Relaxed structures from a DFT study of randomly placed Si vacancies in ZrSi2 (Cmcm); 2.9 per 100 lattice sites, or 4% of the Si sites

They can include metastable forms, forms that only their symmetry keeps from distorting, and reference structures, such as a clean host or a free molecule. Many lattices were held, and may come from another functional. Learned potentials proposed many of the starting structures, and made any amorphous part.

A periodic cell (130 Si and 68 Zr atoms), relaxed in PBEsol with the lattice free:
198
Lattice="-0.002 -14.5032 -0.0009 3.6816 -0.0003 -14.6006 14.7315 0.0023 3.6515" pbc="T T T"
Zr 3.695 -12.986 -13.684
Si 5.52 -10.879 -13.693
Si 3.68 -8.026 -13.681
Zr 5.519 -5.735 -13.667
Si 3.651 -3.596 -13.684
Si 5.484 -0.78 -13.687
Si 9.201 -13.695 -11.871
Si 3.675 -10.876 -11.871
Si 7.385 -10.873 -11.892
Si 11.043 -10.855 -11.863
Zr 5.54 -8.753 -11.88
Zr 9.178 -8.746 -11.864
Si 7.362 -6.483 -11.872
Si 11.039 -6.471 -11.879
Si 3.689 -6.438 -11.865
Si 14.725 -6.397 -11.852
Si 5.53 -3.611 -11.87
Si 9.204 -3.619 -11.879
Si 12.892 -3.621 -11.867
Zr 7.368 -1.497 -11.868
Zr 11.035 -1.499 -11.857
Si 5.529 -13.711 -11.849
Si 12.886 -13.738 -11.845
Zr 12.894 -8.745 -11.843
Zr 3.697 -1.502 -11.847
Zr 3.651 -12.995 -10.056
Zr 7.379 -12.992 -10.013
Zr 11.035 -12.995 -10.018
Zr 14.714 -12.989 -10.036
Si 5.52 -10.885 -10.049
Si 9.205 -10.877 -10.033
Si 12.889 -10.884 -10.029
Si 16.567 -10.884 -10.04
Si 3.693 -8.041 -10.05
Si 7.358 -8.029 -10.028
Si 11.038 -8.019 -10.038
Si 14.731 -8 -10.034
Zr 5.534 -5.734 -10.042
Zr 9.201 -5.736 -10.049
Zr 12.84 -5.733 -10.047
Zr 16.614 -5.727 -10.044
Si 3.635 -3.619 -10.038
Si 7.363 -3.612 -10.037
Si 11.06 -3.614 -10.038
Si 12.956 -0.873 -10.038
Si 5.528 -0.808 -10.041
Si 9.204 -0.739 -10.034
Si 16.562 -13.957 -8.352
Si 12.898 -13.763 -8.222
Si 5.507 -13.71 -8.229
Si 3.679 -10.88 -8.215
Si 7.374 -10.873 -8.215
Si 11.039 -10.878 -8.209
Si 14.734 -10.88 -8.211
Zr 5.519 -8.76 -8.215
Zr 9.202 -8.749 -8.212
Zr 12.891 -8.743 -8.211
Zr 16.567 -8.738 -8.21
Si 3.692 -6.453 -8.221
Si 7.364 -6.453 -8.207
Si 11.038 -6.444 -8.211
Si 14.727 -6.384 -8.229
Si 5.539 -3.607 -8.212
Si 9.204 -3.593 -8.199
Si 12.882 -3.614 -8.225
Si 16.577 -3.601 -8.228
Zr 3.706 -1.503 -8.21
Zr 7.361 -1.496 -8.23
Zr 11.044 -1.503 -8.237
Si 9.207 -13.935 -8.067
Zr 14.722 -1.536 -8.149
Zr 3.674 -12.995 -6.389
Zr 7.341 -12.969 -6.389
Zr 11.081 -12.979 -6.39
Zr 14.748 -13.004 -6.407
Si 1.841 -10.876 -6.38
Si 5.515 -10.877 -6.381
Si 9.211 -10.891 -6.388
Si 12.903 -10.88 -6.388
Si 16.566 -10.874 -6.396
Si 3.675 -8.01 -6.399
Si 7.352 -8.04 -6.383
Si 11.047 -8.036 -6.389
Si 14.729 -7.983 -6.387
Zr 12.875 -5.752 -6.384
Zr 16.582 -5.757 -6.385
Zr 1.891 -5.731 -6.38
Zr 5.522 -5.73 -6.381
Zr 9.197 -5.743 -6.385
Si 14.731 -3.66 -6.389
Si 3.668 -3.618 -6.383
Si 7.395 -3.585 -6.385
Si 11.066 -3.596 -6.387
Si 1.813 -0.871 -6.387
Si 5.571 -0.76 -6.388
Si 12.837 -0.819 -6.388
Si 16.58 -0.769 -6.393
Si 9.201 -13.929 -4.709
Si 1.821 -13.761 -4.565
Si 12.908 -13.761 -4.556
Si 5.518 -13.698 -4.555
Si 14.73 -10.88 -4.569
Zr 5.492 -8.747 -4.563
Zr 9.211 -8.746 -4.578
Zr 12.899 -8.749 -4.564
Zr 16.568 -8.747 -4.564
Si 7.361 -6.474 -4.552
Si 11.039 -6.444 -4.563
Si 1.851 -3.619 -4.557
Si 9.197 -3.6 -4.569
Si 12.872 -3.613 -4.55
Zr 3.713 -1.497 -4.565
Zr 14.728 -1.53 -4.616
Si 16.563 -13.756 -4.539
Si 3.701 -10.874 -4.533
Si 7.369 -10.858 -4.55
Si 11.019 -10.884 -4.54
Zr 1.856 -8.747 -4.55
Si 3.685 -6.477 -4.55
Si 14.73 -6.39 -4.541
Si 5.54 -3.615 -4.548
Si 16.577 -3.617 -4.544
Zr 7.36 -1.499 -4.542
Zr 11.026 -1.503 -4.538
Zr 7.389 -12.972 -2.79
Zr 11.048 -13.008 -2.762
Zr 3.66 -13.004 -2.743
Zr 14.73 -12.996 -2.737
Si 1.834 -10.88 -2.738
Si 5.513 -10.879 -2.734
Si 9.218 -10.879 -2.737
Si 12.895 -10.883 -2.74
Si 7.366 -8.114 -2.733
Si 11.052 -8.028 -2.745
Si 14.738 -8.005 -2.727
Zr 5.536 -5.758 -2.748
Zr 9.19 -5.753 -2.729
Zr 1.843 -5.748 -2.746
Zr 12.842 -5.736 -2.733
Si 3.663 -3.639 -2.741
Si 7.357 -3.627 -2.741
Si 11.055 -3.62 -2.74
Si 12.913 -0.886 -2.746
Si 1.843 -0.824 -2.737
Si 5.533 -0.75 -2.72
Si 9.197 -0.704 -2.725
Si 3.68 -7.823 -2.601
Si 12.887 -13.763 -0.944
Si 1.83 -13.728 -0.924
Si 5.562 -13.617 -0.925
Si 9.186 -13.622 -0.895
Si 3.687 -10.877 -0.917
Si 11.034 -10.896 -0.912
Si 14.737 -10.875 -0.904
Zr 1.814 -8.776 -0.916
Zr 5.506 -8.785 -0.912
Zr 9.248 -8.772 -0.911
Zr 12.889 -8.758 -0.915
Si 7.323 -6.517 -0.915
Si 11.041 -6.48 -0.91
Si 14.735 -6.385 -0.926
Si 1.873 -3.645 -0.909
Si 5.504 -3.647 -0.911
Si 9.191 -3.623 -0.915
Si 12.886 -3.629 -0.926
Zr 3.684 -1.499 -0.904
Zr 7.364 -1.504 -0.919
Zr 11.029 -1.512 -0.903
Zr 14.729 -1.533 -0.882
Si 3.674 -7.82 0.776
Zr 3.663 -13.003 0.908
Zr 11.088 -13.007 0.935
Zr 14.702 -13.005 0.928
Si 5.512 -10.874 0.907
Si 9.225 -10.88 0.913
Si 12.896 -10.877 0.926
Si 7.367 -8.112 0.907
Si 11.047 -8.025 0.928
Si 14.729 -8.013 0.896
Zr 5.532 -5.757 0.92
Zr 9.184 -5.761 0.894
Zr 12.892 -5.762 0.918
Si 3.692 -3.642 0.897
Si 7.386 -3.628 0.933
Si 11.065 -3.644 0.898
Si 14.708 -3.648 0.929
Si 9.194 -0.756 0.905
Si 12.893 -0.775 0.917
Si 5.532 -0.732 0.894
Zr 7.368 -12.961 0.95
Si 11.034 -10.879 2.721
Si 14.715 -10.882 2.737
Zr 12.893 -8.738 2.743
Si 14.777 -6.462 2.739
Zr 11.04 -1.531 2.675
Zr 14.741 -1.518 2.718
Si 12.891 -3.6 2.751
Si 12.886 -13.966 2.879

A periodic cell (130 Si and 68 Zr atoms), relaxed in PBEsol with the lattice free:
198
Lattice="3.6784 0.0012 -14.5871 14.7215 0.0003 3.6487 -0.0001 -14.5012 3.648" pbc="T T T"
Si 3.701 -3.625 -13.654
Si 5.513 -0.803 -13.677
Si 3.673 -6.435 -11.857
Zr 3.667 -1.505 -11.877
Zr 7.349 -1.524 -11.884
Zr 11.061 -1.502 -11.858
Si 3.681 -10.871 -11.838
Zr 5.51 -8.742 -11.837
Si 7.329 -6.37 -11.837
Si 5.5 -3.624 -11.84
Si 9.205 -3.619 -11.845
Zr 3.662 -12.994 -10.001
Zr 7.36 -12.983 -10.023
Si 5.512 -10.868 -10.012
Si 9.19 -10.86 -10.014
Si 3.675 -7.979 -10.009
Si 7.353 -7.966 -10.015
Si 11.04 -8.006 -10.018
Zr 5.444 -5.734 -10.009
Zr 9.242 -5.73 -10.042
Zr 12.888 -5.731 -10.034
Si 3.684 -3.589 -9.992
Si 11.011 -3.611 -9.998
Si 14.741 -3.622 -10.021
Si 5.494 -0.861 -10.029
Si 9.172 -0.888 -10.027
Si 12.894 -0.781 -10.029
Si 16.561 -0.745 -10.024
Si 9.189 -13.753 -8.185
Si 5.529 -13.747 -8.197
Si 12.89 -13.698 -8.197
Si 3.68 -10.854 -8.182
Si 7.353 -10.853 -8.199
Si 11.036 -10.858 -8.189
Si 14.724 -10.866 -8.193
Zr 16.572 -8.755 -8.198
Zr 5.533 -8.724 -8.222
Zr 9.189 -8.725 -8.196
Zr 12.88 -8.75 -8.197
Si 11.048 -6.424 -8.203
Si 14.743 -6.433 -8.207
Si 7.363 -6.329 -8.209
Si 5.468 -3.614 -8.199
Si 9.223 -3.613 -8.202
Si 12.914 -3.608 -8.206
Si 16.566 -3.607 -8.193
Zr 7.345 -1.592 -8.208
Zr 3.646 -1.486 -8.182
Zr 11.081 -1.496 -8.198
Zr 14.726 -1.502 -8.226
Si 3.659 -6.665 -8.048
Zr 3.71 -12.981 -6.382
Zr 7.355 -12.987 -6.379
Zr 11.038 -12.986 -6.383
Zr 14.746 -12.989 -6.364
Si 9.192 -10.869 -6.383
Si 12.885 -10.88 -6.373
Si 16.569 -10.871 -6.36
Si 5.498 -10.84 -6.386
Si 7.32 -7.963 -6.395
Si 11.045 -7.995 -6.38
Si 14.724 -8.024 -6.386
Zr 5.502 -5.723 -6.369
Zr 9.243 -5.732 -6.363
Zr 12.887 -5.724 -6.379
Zr 16.577 -5.742 -6.36
Si 3.692 -3.621 -6.405
Si 11.006 -3.61 -6.401
Si 14.757 -3.59 -6.376
Si 5.545 -0.851 -6.371
Si 9.167 -0.839 -6.372
Si 12.935 -0.761 -6.38
Si 1.827 -0.743 -6.383
Si 3.669 -6.675 -4.699
Si 5.532 -13.775 -4.552
Si 9.183 -13.787 -4.565
Si 12.886 -13.702 -4.564
Si 3.696 -10.861 -4.553
Zr 1.834 -8.759 -4.565
Zr 12.892 -8.756 -4.559
Zr 5.518 -8.73 -4.559
Zr 9.195 -8.735 -4.584
Zr 16.543 -8.746 -4.576
Si 14.719 -6.445 -4.567
Si 1.833 -3.626 -4.556
Si 5.498 -3.624 -4.561
Si 9.21 -3.618 -4.556
Si 16.558 -3.608 -4.553
Zr 3.658 -1.493 -4.555
Zr 11.063 -1.497 -4.555
Si 7.348 -10.85 -4.547
Si 11.013 -10.87 -4.532
Si 14.74 -10.866 -4.549
Si 7.364 -6.428 -4.55
Si 11.059 -6.44 -4.54
Si 12.897 -3.61 -4.541
Zr 7.356 -1.521 -4.52
Zr 14.714 -1.499 -4.531
Si 16.568 -13.923 -4.418
Zr 3.646 -12.999 -2.764
Zr 7.359 -12.977 -2.777
Zr 1.879 -5.74 -2.76
Si 3.696 -3.631 -2.776
Si 7.347 -3.648 -2.753
Si 11.022 -3.625 -2.762
Zr 11.048 -12.997 -2.744
Zr 14.708 -12.973 -2.736
Si 5.509 -10.876 -2.749
Si 9.191 -10.869 -2.736
Si 12.89 -10.884 -2.731
Si 16.596 -10.857 -2.728
Si 1.815 -10.849 -2.746
Si 7.355 -8.098 -2.729
Si 11.047 -8.06 -2.745
Si 3.642 -8.012 -2.748
Si 14.753 -7.991 -2.735
Zr 5.494 -5.77 -2.741
Zr 9.203 -5.759 -2.717
Zr 12.907 -5.75 -2.704
Zr 16.506 -5.731 -2.698
Si 14.717 -3.621 -2.733
Si 1.836 -0.772 -2.725
Si 5.521 -0.753 -2.744
Si 9.196 -0.754 -2.745
Si 12.881 -0.785 -2.732
Si 16.556 -13.917 -1.044
Si 1.835 -13.699 -0.9
Si 5.544 -13.67 -0.934
Si 9.158 -13.675 -0.924
Si 12.882 -13.699 -0.906
Si 3.69 -10.883 -0.922
Si 11.031 -10.875 -0.923
Si 14.739 -10.857 -0.9
Zr 1.862 -8.759 -0.889
Zr 5.469 -8.766 -0.918
Zr 9.244 -8.765 -0.912
Zr 12.881 -8.763 -0.941
Si 3.679 -6.49 -0.904
Si 7.349 -6.51 -0.916
Si 11.04 -6.495 -0.915
Si 1.833 -3.632 -0.929
Si 5.516 -3.633 -0.923
Si 9.199 -3.625 -0.909
Si 12.891 -3.624 -0.908
Zr 3.681 -1.514 -0.908
Zr 7.364 -1.514 -0.915
Zr 11.038 -1.506 -0.913
Zr 14.718 -1.496 -0.907
Si 14.718 -6.692 -0.761
Zr 3.67 -12.993 0.917
Zr 7.352 -12.968 0.947
Zr 11.046 -12.983 0.91
Zr 14.739 -12.995 0.897
Si 1.836 -10.866 0.915
Si 5.512 -10.864 0.906
Si 9.197 -10.873 0.903
Si 12.916 -10.846 0.911
Si 7.36 -8.112 0.9
Si 3.674 -8.019 0.938
Si 11.086 -8.045 0.916
Zr 1.81 -5.756 0.871
Zr 5.524 -5.76 0.903
Zr 9.205 -5.756 0.907
Zr 12.858 -5.733 0.91
Si 3.672 -3.645 0.929
Si 7.338 -3.632 0.937
Si 11.04 -3.633 0.91
Si 14.731 -3.642 0.907
Si 5.524 -0.795 0.909
Si 9.204 -0.771 0.909
Si 12.879 -0.77 0.904
Si 14.729 -6.696 2.573
Si 5.517 -13.703 2.742
Si 9.199 -13.695 2.736
Si 12.888 -13.695 2.726
Si 3.698 -10.865 2.721
Si 7.355 -10.85 2.721
Si 11.024 -10.86 2.707
Si 14.721 -10.852 2.715
Si 7.364 -6.483 2.721
Si 11.045 -6.462 2.737
Si 9.213 -3.621 2.725
Si 12.9 -3.627 2.729
Zr 11.048 -1.506 2.732
Zr 14.713 -1.504 2.737
Si 1.832 -13.705 2.753
Zr 12.876 -8.756 2.763
Zr 5.512 -8.734 2.759
Zr 9.211 -8.744 2.752
Si 14.723 -7.997 4.549
Zr 12.902 -5.751 4.531
Zr 7.357 -12.978 4.568
Zr 11.043 -12.979 4.562
Zr 14.72 -12.984 4.568
Si 9.202 -10.867 4.567
Si 12.887 -10.87 4.556
Si 11.049 -8.031 4.568
Si 12.884 -13.705 6.376

A periodic cell (130 Si and 68 Zr atoms), relaxed in PBEsol with the lattice free:
198
Lattice="3.6775 0.0006 -14.5976 -14.7129 -0.0038 -3.6501 -3.6744 14.4891 0.0002" pbc="T T T"
Zr -11.018 1.531 -17.334
Si -9.187 3.626 -17.334
Si -11.059 6.377 -17.336
Zr -12.879 8.739 -17.339
Si -11.062 10.887 -17.34
Si -9.193 0.57 -15.651
Si -3.693 7.88 -15.625
Si -1.847 0.756 -15.514
Si -11.012 3.625 -15.517
Si -7.341 3.626 -15.507
Si -3.703 3.635 -15.52
Zr -12.875 5.712 -15.479
Zr -1.863 5.743 -15.502
Zr -9.169 5.761 -15.515
Zr -5.523 5.758 -15.486
Si -11.048 7.998 -15.527
Si -7.33 8.132 -15.509
Si -12.878 10.882 -15.533
Si -9.185 10.876 -15.509
Zr -14.711 12.998 -15.485
Zr -11.032 12.968 -15.517
Zr -7.395 12.973 -15.537
Zr -3.636 12.996 -15.499
Si -5.517 0.545 -15.359
Zr -11.003 1.491 -13.692
Zr -7.397 1.505 -13.716
Zr -3.656 1.511 -13.685
Zr -0.045 1.5 -13.685
Si -12.869 3.598 -13.705
Si -9.203 3.622 -13.728
Si -5.526 3.617 -13.71
Si -1.834 3.625 -13.693
Si -11.032 6.449 -13.688
Si 0.021 6.363 -13.69
Si -7.345 6.504 -13.702
Si -3.689 6.52 -13.695
Zr -9.212 8.746 -13.688
Zr -12.879 8.752 -13.689
Zr -5.494 8.783 -13.674
Zr -1.845 8.751 -13.703
Si -14.713 10.867 -13.7
Si -11.01 10.891 -13.691
Si -7.377 10.894 -13.687
Si -3.67 10.874 -13.698
Si 0.022 10.897 -13.686
Si -12.83 13.736 -13.689
Si -5.559 13.669 -13.698
Si -1.795 13.741 -13.677
Si -5.531 0.564 -12.019
Si -9.195 0.782 -11.852
Si -1.842 0.77 -11.861
Si 1.84 0.858 -11.868
Si -11.022 3.622 -11.874
Si -7.348 3.617 -11.887
Si -3.703 3.619 -11.878
Si -0.013 3.622 -11.873
Zr -12.868 5.733 -11.866
Zr -9.193 5.741 -11.867
Zr -5.521 5.745 -11.865
Zr -1.86 5.74 -11.867
Si -11.034 8.039 -11.864
Si -0.004 8.002 -11.882
Si -7.348 8.064 -11.873
Si -12.863 10.873 -11.869
Si -9.169 10.89 -11.9
Si -5.517 10.893 -11.887
Si -1.852 10.88 -11.893
Zr -14.701 12.982 -11.865
Zr -3.669 13.007 -11.855
Si -3.675 8.053 -11.849
Zr -11.048 12.982 -11.838
Zr -7.352 12.994 -11.824
Zr -7.342 1.493 -10.074
Zr -3.701 1.494 -10.073
Si -7.359 6.468 -10.051
Zr -11.036 1.507 -10.038
Zr -0.004 1.5 -10.024
Si -12.865 3.621 -10.031
Si -9.164 3.62 -10.02
Si -5.519 3.609 -10.039
Si -1.853 3.619 -10.045
Si -14.709 6.461 -10.037
Si -11.03 6.47 -10.04
Si -3.682 6.466 -10.034
Si -0.002 6.46 -10.039
Zr -12.869 8.756 -10.03
Zr -9.189 8.757 -10.031
Zr -5.513 8.767 -10.033
Zr -1.839 8.758 -10.029
Si -14.712 10.861 -10.039
Si -11.025 10.873 -10.043
Si -7.358 10.878 -10.035
Si -3.677 10.879 -10.036
Si -16.546 13.708 -10.04
Si -12.871 13.697 -10.03
Si -5.516 13.697 -10.029
Si -1.832 13.728 -10.043
Si -9.198 13.772 -10.035
Si -12.871 0.789 -8.22
Si -9.194 0.813 -8.219
Si -1.855 0.811 -8.22
Si 1.849 0.797 -8.218
Si -5.519 0.875 -8.192
Si -11.034 3.624 -8.205
Si -7.357 3.62 -8.21
Si -3.679 3.622 -8.219
Si 0.004 3.628 -8.219
Zr -12.869 5.739 -8.217
Zr -9.204 5.743 -8.214
Zr -5.524 5.722 -8.248
Zr -1.826 5.741 -8.215
Si -14.714 8.028 -8.21
Si -11.02 8.045 -8.204
Si -7.344 8.002 -8.207
Si -3.694 7.998 -8.182
Si 0.004 8.039 -8.213
Si -12.861 10.874 -8.203
Si -9.183 10.875 -8.203
Si -5.519 10.874 -8.191
Si -1.843 10.873 -8.209
Zr -14.714 12.98 -8.208
Zr -11.024 12.998 -8.213
Zr -7.362 13.003 -8.211
Zr -3.674 12.993 -8.205
Zr -11.052 1.507 -6.374
Zr -7.39 1.522 -6.384
Zr -3.644 1.519 -6.38
Zr 0.002 1.515 -6.391
Si -9.182 3.634 -6.373
Si -1.857 3.63 -6.389
Si -14.707 6.445 -6.386
Si -7.327 6.421 -6.379
Si -3.715 6.352 -6.387
Si -11.032 6.463 -6.388
Zr -5.536 8.746 -6.365
Zr -12.877 8.753 -6.391
Zr -9.165 8.755 -6.366
Zr -1.837 8.755 -6.388
Si -14.712 10.862 -6.377
Si -11.025 10.867 -6.385
Si -7.353 10.873 -6.373
Si -3.686 10.864 -6.379
Si -16.544 13.733 -6.376
Si -12.873 13.731 -6.395
Si -5.513 13.739 -6.386
Si -9.194 13.761 -6.382
Si -12.894 3.625 -6.345
Si -9.2 0.81 -4.57
Si -14.694 3.625 -4.552
Si -3.68 3.619 -4.559
Zr -9.213 5.746 -4.585
Zr -5.519 5.702 -4.554
Zr -1.83 5.733 -4.553
Zr -12.845 5.756 -4.554
Si -14.724 7.994 -4.553
Si -3.683 7.981 -4.583
Si -11.032 8.055 -4.569
Si -16.548 10.878 -4.552
Si -1.841 10.867 -4.552
Zr -14.693 12.981 -4.587
Zr -11.044 12.999 -4.576
Zr -7.347 13.019 -4.576
Zr -3.669 12.987 -4.557
Si -5.535 0.836 -4.546
Si -1.822 0.812 -4.549
Si -11.03 3.627 -4.546
Si -7.364 3.63 -4.53
Si 0.011 3.623 -4.549
Si -12.848 10.872 -4.532
Si -9.174 10.887 -4.542
Si -5.545 10.865 -4.53
Si -12.852 0.57 -4.414
Si -7.34 7.779 -4.425
Zr -9.195 8.792 -2.771
Zr -10.991 1.517 -2.705
Zr -7.391 1.475 -2.7
Zr -3.68 1.484 -2.73
Zr 0.036 1.498 -2.725
Si -5.529 3.621 -2.714
Si -1.855 3.597 -2.741
Si -9.148 3.653 -2.746
Si -3.726 6.44 -2.739
Si -10.976 6.518 -2.725
Zr -12.886 8.748 -2.743
Zr -1.847 8.742 -2.743
Zr -5.479 8.759 -2.735
Si -11.028 10.864 -2.731
Si -7.344 10.878 -2.727
Si -3.675 10.864 -2.727
Si -9.199 13.644 -2.728
Si -12.911 13.744 -2.743
Si -5.505 13.711 -2.729
Si -1.836 0.836 -0.899
Si -3.698 3.623 -0.897
Zr -1.841 5.71 -0.947
Si -3.667 7.988 -0.897
Si -5.529 10.865 -0.911
Zr -3.682 12.999 -0.924
